Relaxed structures from a DFT study of randomly placed Si atoms on Co sites in CoSi (P213); 3.1 per 100 lattice sites, or 6% of the Co sites

They can include metastable forms, forms that only their symmetry keeps from distorting, and reference structures, such as a clean host or a free molecule. Many lattices were held, and may come from another functional. Learned potentials proposed many of the starting structures, and made any amorphous part.

A periodic cell (90 Co and 102 Si atoms), relaxed in PBEsol with the lattice free:
192
Lattice="-0.0105 -8.8201 -8.8505 -0.0157 -8.806 8.8364 -13.2214 -0.0198 0.0038" pbc="T T T"
Si -1.532 -8.225 -7.549
Si -5.986 -8.151 -7.392
Co -9.46 -10.385 -7.279
Co -5.056 -10.367 -7.277
Si -10.336 -8.157 -7.34
Si -3.979 -7.336 -6.073
Co -11.677 -9.494 -5.971
Co -7.242 -9.523 -5.988
Co -2.801 -9.332 -6.002
Si -8.237 -7.538 -5.964
Si -12.433 -7.333 -5.979
Si -3.729 -11.691 -5.941
Si -1.715 -7.286 -5.305
Co -10.386 -11.677 -5.101
Co -5.955 -11.669 -5.076
Co -1.586 -11.676 -5.079
Si -9.524 -9.566 -5.088
Si -0.625 -9.625 -5.136
Si -5.099 -9.508 -5.117
Co -6.079 -7.21 -5.133
Si -9.643 -5.172 -5.057
Co -10.368 -7.314 -5.044
Si -4.985 -5.161 -5.014
Co -12.586 -12.599 -3.779
Co -8.154 -12.58 -3.803
Co -3.762 -12.569 -3.782
Co -12.608 -8.167 -3.799
Co -3.713 -8.127 -3.83
Si -11.714 -10.37 -3.719
Si -7.298 -10.347 -3.743
Si -2.909 -10.319 -3.746
Co -8.198 -8.232 -3.74
Si -11.759 -5.926 -3.727
Co -3.691 -3.769 -3.723
Si -8.222 -3.732 -3.72
Si -7.337 -6.098 -3.616
Si -2.885 -5.923 -3.618
Si -10.33 -12.629 -3.067
Si -1.519 -8.175 -3.01
Co -0.641 -14.772 -2.865
Si -1.543 -12.559 -2.932
Si -5.9 -12.539 -2.93
Co -0.7 -10.362 -2.915
Co -5.03 -10.346 -2.866
Si -10.346 -8.172 -2.884
Si -5.93 -8.157 -2.929
Co -5.11 -5.971 -2.867
Co -9.498 -5.886 -2.85
Co -9.494 -10.462 -2.765
Si -10.5 -3.712 -2.805
Si -5.805 -3.739 -2.841
Si -1.509 -3.714 -2.847
Co -0.674 -6.016 -2.74
Co -7.267 -13.882 -1.615
Co -2.869 -13.885 -1.574
Si -12.687 -11.768 -1.567
Si -7.979 -11.701 -1.635
Co -7.252 -9.45 -1.577
Si -12.388 -7.336 -1.601
Co -7.302 -4.974 -1.634
Si -12.529 -16.114 -1.533
Co -11.584 -13.757 -1.525
Si -3.732 -11.722 -1.546
Co -11.651 -9.638 -1.507
Co -2.805 -9.313 -1.527
Si -8.144 -7.275 -1.508
Si -3.881 -7.298 -1.529
Co -2.802 -5.177 -1.458
Co -11.709 -5.086 -1.509
Si -12.534 -2.874 -1.481
Si -3.711 -2.888 -1.484
Si -8.134 -2.834 -1.349
Co -10.405 -16.093 -0.655
Co -5.975 -16.091 -0.715
Co -1.569 -16.044 -0.705
Si -9.455 -14.063 -0.723
Si -5.113 -13.91 -0.738
Si -0.694 -13.925 -0.675
Si -10.364 -11.657 -0.708
Co -1.585 -11.748 -0.666
Co -5.941 -11.616 -0.667
Si -0.654 -9.664 -0.698
Si -5.083 -9.467 -0.68
Si -9.461 -9.352 -0.724
Si -1.549 -7.26 -0.691
Co -10.365 -7.243 -0.65
Si -9.523 -5.076 -0.665
Si -5.117 -5.105 -0.661
Si -0.647 -4.943 -0.652
Co -5.991 -7.259 -0.641
Co -5.946 -2.869 -0.645
Co -10.378 -2.843 -0.615
Co -1.559 -2.819 -0.645
Si -7.332 -14.744 0.52
Co -8.349 -12.508 0.502
Si -2.906 -10.367 0.539
Co -12.734 -8.146 0.538
Co -12.569 -16.967 0.632
Co -8.205 -16.996 0.613
Co -3.819 -16.976 0.602
Co -3.778 -12.61 0.646
Si -7.316 -10.279 0.629
Si -2.947 -14.768 0.672
Si -11.717 -14.735 0.695
Co -12.558 -12.578 0.671
Co -8.147 -8.125 0.665
Co -3.658 -8.15 0.721
Si -11.714 -5.921 0.702
Si -7.309 -5.912 0.697
Co -8.171 -3.778 0.689
Co -12.548 -3.728 0.694
Co -3.771 -3.739 0.653
Si -11.695 -1.507 0.707
Si -7.284 -1.527 0.706
Si -2.911 -1.515 0.695
Si -11.826 -10.311 0.758
Si -2.937 -5.857 0.776
Si -5.965 -12.456 1.416
Co -9.581 -10.36 1.369
Si -1.568 -12.572 1.542
Si -10.361 -8.111 1.502
Si -5.914 -8.116 1.527
Co -0.667 -5.952 1.515
Si -10.329 -3.722 1.536
Si -5.92 -3.706 1.532
Si -1.519 -3.687 1.528
Co -0.647 -1.545 1.537
Co -9.328 -14.744 1.636
Co -5.275 -14.682 1.556
Co -4.924 -10.343 1.648
Co -0.805 -10.331 1.611
Si -1.502 -8.082 1.638
Co -9.477 -5.965 1.559
Co -5.084 -5.945 1.564
Co -0.713 -14.859 1.668
Si -10.37 -12.572 1.651
Si -8.208 -11.589 2.684
Co -7.29 -9.479 2.82
Si -7.263 -14.006 2.885
Co -2.844 -14.048 2.915
Co -11.747 -13.893 2.882
Si -3.848 -11.926 2.894
Si -12.572 -11.69 2.914
Si -2.938 -9.592 2.889
Co -11.649 -9.481 2.865
Si -12.514 -7.289 2.897
Si -8.126 -7.29 2.884
Si -3.736 -7.176 2.919
Co -11.668 -5.075 2.866
Co -7.254 -5.054 2.862
Co -2.831 -5.025 2.891
Si -12.535 -2.921 2.901
Si -8.115 -2.905 2.905
Co -1.667 -11.54 3.747
Si -9.499 -9.517 3.711
Si -9.487 -5.117 3.701
Si -5.103 -5.079 3.732
Si -0.676 -5.094 3.738
Si -0.715 -13.773 3.771
Co -6.231 -11.906 3.753
Co -10.258 -11.73 3.822
Si -5.262 -9.529 3.784
Si -0.569 -9.482 3.782
Co -10.365 -7.27 3.754
Co -5.966 -7.257 3.756
Co -1.549 -7.289 3.778
Co -3.737 -8.27 4.933
Co -8.181 -8.158 5.04
Co -12.616 -12.534 5.086
Si -11.679 -10.341 5.107
Si -7.255 -10.225 5.098
Co -12.533 -8.153 5.089
Si -11.704 -5.937 5.119
Si -7.294 -5.927 5.087
Si -2.877 -5.922 5.115
Si -2.886 -10.388 5.276
Si -10.32 -8.144 5.919
Si -5.917 -8.106 5.925
Si -1.5 -8.12 5.934
Co -9.466 -5.982 5.944
Co -9.388 -10.501 5.959
Co -5.091 -10.365 5.956
Co -0.642 -10.351 5.986
Co -5.031 -5.97 5.952
Co -11.647 -9.468 7.259
Co -7.274 -9.468 7.277
Co -2.85 -9.427 7.299
Si -8.133 -7.334 7.275
Si -3.725 -7.294 7.29
Si -9.521 -9.503 8.143
Si -5.11 -9.509 8.132
Si -0.659 -9.481 8.116

A periodic cell (90 Co and 102 Si atoms), relaxed in PBEsol with the lattice free:
192
Lattice="4.4363 -8.8198 4.4429 13.2695 4.38 -0.0202 -0.011 4.3525 13.2249" pbc="T T T"
Co 5.092 0.687 0.672
Si 10.356 2.89 0.708
Co 3.809 -1.719 1.423
Si 2.901 0.693 1.492
Si 7.347 0.706 1.532
Si 11.745 0.677 1.536
Co 12.602 2.835 1.578
Co 8.208 2.851 1.565
Co 5.972 -0.65 2.846
Si 9.584 -2.889 2.915
Co 10.422 -0.662 2.863
Co 14.799 -0.706 2.889
Co 1.568 -0.619 2.876
Si 5.127 1.52 2.889
Si 9.556 1.509 2.892
Si 13.94 1.499 2.919
Co 10.431 3.776 2.86
Si 5.113 -2.832 3
Si 3.739 -5.101 3.708
Si 8.18 -5.117 3.737
Co 7.329 -2.883 3.742
Co 16.155 -2.887 3.727
Si 3.747 -0.672 3.712
Si 8.172 -0.694 3.698
Si 12.574 -0.715 3.729
Co 2.909 1.522 3.708
Co 7.289 1.558 3.743
Si 8.162 3.712 3.709
Si 12.592 3.722 3.731
Co 11.728 -2.869 3.78
Co 2.872 -2.814 3.772
Co 11.713 1.544 3.769
Si 5.977 -1.537 4.992
Co 9.519 0.608 5.038
Co 5.078 -8.161 5.074
Si 5.962 -5.928 5.07
Si 10.395 -5.912 5.127
Co 5.079 -3.781 5.054
Co 9.515 -3.76 5.072
Co 13.937 -3.78 5.076
Si 14.788 -1.556 5.084
Si 1.5 -1.494 5.089
Si 10.382 -1.54 5.106
Co 5.127 0.619 5.124
Co 13.916 0.625 5.051
Co 0.6 0.801 5.124
Si 5.968 2.891 5.076
Si 10.358 2.856 5.083
Co 3.791 -5.988 5.903
Si 2.874 -3.71 5.881
Si 7.349 -3.719 5.904
Si 11.773 -3.731 5.941
Si 16.184 -3.741 5.925
Si 2.907 0.692 5.9
Si 7.393 0.71 5.851
Si 11.759 0.654 5.918
Co 12.616 2.814 5.948
Co 3.73 2.895 5.934
Si 11.669 4.952 5.941
Co 8.22 -5.967 5.958
Co 12.633 -1.588 5.978
Co 3.882 -1.535 6.005
Co 8.136 -1.538 5.981
Co 8.216 2.82 5.967
Co 6.036 -5.061 7.216
Co 1.531 -0.656 7.227
Co 14.812 -0.684 7.229
Si 5.097 1.612 7.244
Si 5.135 -7.288 7.308
Co 10.437 -5.059 7.276
Si 5.067 -3.005 7.274
Si 9.564 -2.903 7.289
Si 13.969 -2.927 7.304
Si 6.018 -0.674 7.319
Co 10.44 -0.691 7.258
Si 9.548 1.446 7.303
Si 13.932 1.464 7.295
Co 10.376 3.637 7.289
Co 6.034 3.714 7.257
Si 0.584 1.385 7.363
Si 3.748 -5.032 7.908
Si 8.208 -5.096 8.083
Co 2.837 -2.876 8.136
Co 7.203 -2.728 8.135
Si 3.6 -0.717 8.127
Si 12.583 -0.703 8.139
Co 7.263 1.384 8.127
Co 2.829 1.628 8.143
Si 12.539 3.625 8.136
Co 11.727 -2.856 8.209
Si 8.332 -0.736 8.169
Co 11.71 1.485 8.188
Si 3.936 3.638 8.205
Si 8.146 3.617 8.155
Co 11.603 5.875 8.158
Co 16.188 -2.813 8.254
Co 5.122 0.519 9.29
Si 6.111 -5.889 9.392
Co 9.522 -3.785 9.443
Si 14.69 -1.554 9.388
Co 5.052 -3.85 9.461
Co 13.931 -3.786 9.489
Si 10.4 -1.557 9.547
Co 9.528 0.604 9.511
Si 5.998 2.816 9.505
Si 10.339 2.818 9.53
Si 14.736 2.839 9.489
Co 9.457 4.975 9.495
Co 13.872 4.976 9.475
Co 13.908 0.613 9.579
Si 5.955 -1.621 9.681
Si 1.518 2.728 9.717
Si 7.377 -3.721 10.247
Si 17.104 -1.583 10.18
Si 2.889 0.578 10.155
Si 11.761 -3.759 10.344
Si 7.347 0.578 10.348
Si 16.154 0.711 10.264
Si 11.689 5.014 10.34
Co 12.55 7.207 10.336
Co 3.743 -1.555 10.36
Co 8.202 -1.608 10.415
Si 11.729 0.657 10.381
Co 8.175 2.752 10.398
Co 12.564 2.836 10.377
Si 7.32 5.031 10.355
Co 12.695 -1.576 10.501
Co 3.754 2.717 10.482
Si 5.249 1.43 11.51
Si 13.897 -3.095 11.749
Si 9.554 -2.972 11.728
Si 5.076 -2.929 11.698
Co 10.368 -0.714 11.69
Si 14.622 -0.598 11.681
Si 9.518 1.449 11.744
Co 5.994 3.681 11.679
Co 10.371 3.697 11.69
Co 14.898 3.861 11.704
Si 9.492 5.852 11.746
Si 13.766 5.862 11.716
Si 6.155 -5.195 11.842
Co 5.968 -0.721 11.834
Si 13.886 1.695 11.76
Co 1.604 3.601 11.785
Co 7.278 -3.124 12.525
Si 3.729 -0.889 12.54
Si 16.964 -0.856 12.533
Co 16.104 1.326 12.517
Si 2.86 1.515 12.496
Si 8.154 3.65 12.544
Si 12.534 8.053 12.54
Co 11.7 -2.937 12.611
Si 8.156 -0.793 12.596
Co 11.68 1.52 12.616
Si 12.52 3.688 12.574
Si 3.794 3.783 12.557
Co 7.275 5.902 12.595
Co 11.652 5.898 12.601
Si 12.379 -0.747 12.661
Co 7.201 1.451 12.676
Co 5.125 -3.942 13.823
Co 13.928 0.509 13.76
Si 6.037 -1.806 13.943
Si 5.165 0.491 13.897
Co 9.534 0.568 13.878
Si 10.358 2.836 13.94
Si 14.798 2.805 13.921
Si 5.996 2.952 13.907
Co 9.484 4.986 13.889
Co 13.933 5.003 13.875
Co 9.538 -3.83 13.957
Si 10.355 -1.609 13.964
Si 1.445 2.877 14.002
Si 14.756 -1.667 14.064
Co 3.79 -1.565 14.739
Si 16.169 0.589 14.739
Si 7.347 -3.844 14.797
Co 8.206 -1.663 14.808
Co 12.595 -1.617 14.834
Si 7.509 0.605 14.824
Si 11.757 0.637 14.779
Co 8.2 2.796 14.777
Co 12.638 2.776 14.787
Si 2.777 0.606 14.872
Co 5.964 -0.636 15.94
Si 5.107 -2.97 16.116
Co 10.418 -0.708 16.108
Co 14.815 -0.705 16.119
Si 13.957 1.429 16.128
Si 9.57 -2.943 16.163
Co 7.27 -2.904 16.99
Si 12.573 -0.757 16.986

A periodic cell (90 Co and 102 Si atoms), relaxed in PBEsol with the lattice free:
192
Lattice="-0.0101 -8.8241 -8.8368 -0.0034 -8.8206 8.8333 -13.2357 -4.4213 -0.0059" pbc="T T T"
Co -12.627 -12.541 -8.2
Si -2.905 -10.361 -8.178
Si -10.375 -12.501 -7.348
Co -0.591 -10.491 -7.293
Si -1.539 -8.138 -7.347
Co -5.193 -10.382 -7.242
Si -8.224 -11.893 -6.099
Co -11.719 -13.853 -5.979
Si -12.589 -11.714 -5.966
Si -7.258 -9.539 -6.001
Co -2.824 -9.525 -6.022
Si -3.809 -7.499 -5.954
Si -3.77 -11.718 -5.933
Si -12.573 -16.037 -5.766
Co -7.273 -13.901 -5.844
Si -9.583 -13.973 -5.156
Co -6.046 -7.506 -5.185
Si -5.103 -13.935 -5.082
Co -10.313 -11.727 -5.08
Si -9.648 -9.507 -5.071
Si -0.719 -9.487 -5.118
Co -1.668 -7.159 -5.103
Co -1.579 -11.661 -5.048
Co -6.191 -11.617 -5.016
Si -4.959 -9.584 -5.049
Co -8.221 -8.233 -3.879
Co -12.636 -12.574 -3.805
Co -3.754 -12.582 -3.792
Co -12.52 -8.193 -3.761
Co -12.594 -17.021 -3.747
Si -7.254 -14.908 -3.702
Si -2.896 -14.761 -3.735
Si -11.734 -14.738 -3.719
Si -8.173 -12.602 -3.697
Si -11.71 -10.384 -3.733
Si -2.877 -10.341 -3.695
Co -3.761 -8.158 -3.71
Si -7.242 -10.262 -3.57
Si -2.917 -6.017 -3.579
Si -10.34 -16.951 -2.902
Co -5.049 -14.798 -2.854
Co -0.64 -14.804 -2.888
Co -9.443 -14.663 -2.918
Si -10.507 -12.547 -2.887
Si -1.518 -12.541 -2.893
Co -9.411 -10.509 -2.888
Co -0.658 -10.371 -2.852
Si -10.34 -8.161 -2.883
Si -5.949 -8.135 -2.882
Si -1.522 -8.144 -2.895
Co -0.648 -5.99 -2.874
Si -1.509 -3.744 -2.931
Si -5.768 -12.55 -2.819
Co -5.047 -10.365 -2.84
Co -9.35 -5.976 -2.776
Co -5.201 -5.945 -2.847
Co -7.287 -13.793 -1.671
Co -11.684 -18.303 -1.576
Co -7.265 -18.275 -1.588
Si -3.722 -16.156 -1.559
Co -11.736 -13.901 -1.557
Co -2.864 -13.872 -1.589
Si -12.575 -7.312 -1.63
Si -7.277 -5.093 -1.576
Co -2.846 -5.036 -1.56
Si -12.558 -16.152 -1.543
Si -8.152 -16.111 -1.544
Si -12.585 -11.742 -1.505
Si -3.702 -11.703 -1.494
Co -11.685 -9.49 -1.521
Co -7.25 -9.474 -1.478
Co -2.855 -9.455 -1.542
Si -8.24 -7.455 -1.5
Si -3.754 -7.294 -1.497
Si -3.692 -2.893 -1.521
Si -8.124 -11.64 -1.348
Si -0.71 -5.137 -0.759
Si -5.11 -18.35 -0.714
Si -9.52 -18.311 -0.708
Co -10.342 -16.103 -0.709
Co -1.541 -16.118 -0.709
Co -5.995 -16.042 -0.678
Si -9.526 -13.913 -0.714
Si -5.091 -13.917 -0.676
Si -0.699 -13.924 -0.722
Co -10.378 -11.705 -0.687
Si -9.539 -9.529 -0.66
Si -5.083 -9.497 -0.674
Si -0.701 -9.489 -0.672
Co -6.063 -7.14 -0.68
Si -4.968 -5.105 -0.656
Co -5.975 -2.981 -0.73
Co -5.925 -11.693 -0.625
Co -1.565 -11.646 -0.649
Co -10.542 -7.319 -0.557
Co -1.558 -7.263 -0.62
Si -9.646 -5.108 -0.645
Co -1.454 -2.895 -0.627
Si -7.292 -19.202 0.518
Si -11.739 -14.812 0.536
Si -2.895 -14.795 0.525
Co -8.149 -3.84 0.496
Co -12.585 -17.026 0.617
Co -3.762 -17.028 0.604
Co -3.766 -8.146 0.643
Si -11.74 -19.169 0.652
Co -8.161 -16.991 0.687
Si -7.321 -14.743 0.66
Co -12.564 -12.621 0.748
Co -8.17 -12.619 0.671
Co -3.718 -12.611 0.736
Si -11.689 -10.459 0.669
Si -7.283 -10.347 0.734
Si -2.881 -10.305 0.689
Co -8.144 -8.18 0.669
Si -12.615 -8.127 0.714
Si -2.895 -5.908 0.704
Si -11.687 -5.781 0.698
Co -3.779 -3.714 0.681
Si -7.292 -5.989 0.848
Si -5.899 -16.917 1.399
Si -1.479 -12.489 1.448
Si -10.359 -16.945 1.492
Si -10.303 -12.489 1.476
Si -5.907 -12.544 1.527
Co -5.074 -10.346 1.537
Si -5.913 -8.133 1.516
Si -1.503 -8.1 1.538
Co -9.47 -5.941 1.549
Co -0.632 -5.783 1.489
Si -5.959 -3.751 1.511
Co -9.339 -19.148 1.603
Co -4.924 -14.782 1.639
Co -0.776 -14.751 1.572
Co -9.643 -14.705 1.571
Co -9.47 -10.374 1.575
Si -10.199 -8.129 1.594
Co -5.076 -5.953 1.569
Si -1.68 -3.683 1.58
Co -0.524 -10.35 1.659
Co -11.72 -9.358 2.73
Co -11.681 -18.357 2.803
Si -8.231 -16.02 2.822
Si -11.726 -13.892 2.85
Co -7.283 -13.89 2.816
Co -2.869 -9.453 2.834
Si -12.605 -16.292 2.874
Si -2.885 -13.939 2.854
Si -8.134 -11.716 2.908
Si -3.757 -11.596 2.877
Si -12.599 -11.544 2.876
Co -7.267 -9.478 2.867
Si -8.13 -7.324 2.936
Si -3.723 -7.297 2.891
Co -2.894 -5.07 2.886
Co -10.454 -15.96 3.741
Co -10.403 -11.756 3.731
Co -1.59 -11.799 3.706
Co -5.976 -11.672 3.749
Si -9.528 -9.531 3.733
Si -5.108 -9.505 3.722
Co -1.552 -7.245 3.744
Si -0.716 -5.058 3.733
Si -5.258 -13.962 3.781
Si -0.574 -13.954 3.77
Si -9.398 -13.886 3.787
Si -0.852 -9.519 3.794
Co -10.375 -7.282 3.79
Co -5.934 -7.302 3.751
Si -7.311 -14.866 4.95
Co -12.555 -12.679 4.902
Co -3.734 -12.704 4.91
Si -2.902 -10.374 5.092
Si -11.714 -10.348 5.076
Si -7.298 -10.338 5.097
Co -8.18 -8.193 5.078
Co -3.748 -8.187 5.051
Si -11.698 -14.805 5.226
Co -8.091 -12.626 5.19
Si -10.335 -12.551 5.925
Si -5.846 -12.492 5.874
Co -9.509 -10.364 5.924
Co -0.693 -10.371 5.932
Si -5.896 -8.151 5.928
Si -1.516 -8.128 5.916
Co -5.026 -10.387 5.967
Co -11.71 -13.863 7.267
Si -12.541 -11.708 7.277
Si -8.176 -11.589 7.276
Co -2.849 -9.503 7.268
Si -0.691 -9.517 8.132
Co -10.383 -11.651 8.167
